Relaxed point defects in TaN (Pm)

Each is one defect in a periodic cell, named by the atoms that it adds and removes. Nearby atoms may have rearranged, and its site needn't be the most stable one. Unless it was free, the lattice is the bulk crystal's, which may come from another functional.

One interstitial H atom (HN36Ta36), relaxed in r2SCAN with the lattice free:
73
Lattice="-2.2597 0 11.6695 5.6097 0 11.6615 5.6097 8.7182 11.6614" pbc="T T T"
N -0.302 0.001 4.495
Ta 1.696 0.018 4.842
Ta 1.69 2.903 4.852
N 2.351 0.004 6.745
N 2.348 2.903 6.742
Ta 1.151 1.453 7.775
N 1.683 2.903 9.383
Ta 3.351 1.451 9.735
Ta 3.351 4.356 9.735
N -0.948 -0.001 10.145
Ta 0.545 1.451 10.648
N 3.651 0 11.28
N 3.651 2.903 11.279
N 3.651 5.807 11.28
N 1.082 -0.001 12.283
N 1.084 2.903 12.283
Ta 2.779 1.45 12.592
Ta 2.779 4.356 12.592
Ta 0.015 1.451 13.621
N 6.276 2.903 13.577
N 6.277 5.811 13.581
N 6.277 8.714 13.581
N 3.371 2.903 14.216
N 3.372 5.808 14.211
Ta 5.037 1.45 14.602
Ta 5.037 4.357 14.602
Ta 5.034 7.263 14.6
N 0.757 0.004 15.009
N 0.757 2.903 15.01
Ta 2.239 1.452 15.508
Ta 2.239 4.355 15.508
N 5.314 2.903 16.161
N 5.308 5.806 16.156
Ta 7.306 5.789 16.504
N 2.763 2.903 17.178
N 2.761 5.816 17.179
Ta 4.444 1.452 17.473
Ta 4.444 4.355 17.473
Ta 4.4 7.263 17.475
H 6.383 7.263 17.557
N 7.961 5.803 18.406
Ta 1.673 1.451 18.507
Ta 1.673 4.355 18.507
N 5.051 2.903 19.076
N 5.039 5.81 19.088
N 5.039 8.715 19.088
Ta 6.761 4.354 19.437
Ta 6.763 7.263 19.478
N 2.26 2.903 20.11
N 2.26 5.808 20.11
Ta 3.952 1.451 20.391
Ta 3.952 4.356 20.391
Ta 3.947 7.263 20.399
N 7.291 5.813 21.046
N 7.291 8.712 21.046
Ta 8.961 7.263 21.4
N 4.663 2.903 21.803
N 4.661 5.807 21.807
Ta 6.155 4.356 22.31
Ta 6.156 7.263 22.316
Ta 3.359 2.903 23.329
Ta 3.359 5.812 23.333
Ta 3.359 8.713 23.333
N 6.691 5.808 23.944
Ta 8.388 7.263 24.256
Ta 5.625 4.356 25.282
Ta 5.624 7.263 25.279
N 8.982 8.717 25.873
N 6.367 5.803 26.671
Ta 7.848 7.263 27.166
N 8.371 8.709 28.841
Ta 7.277 7.263 30.17
N 7.869 8.717 31.772
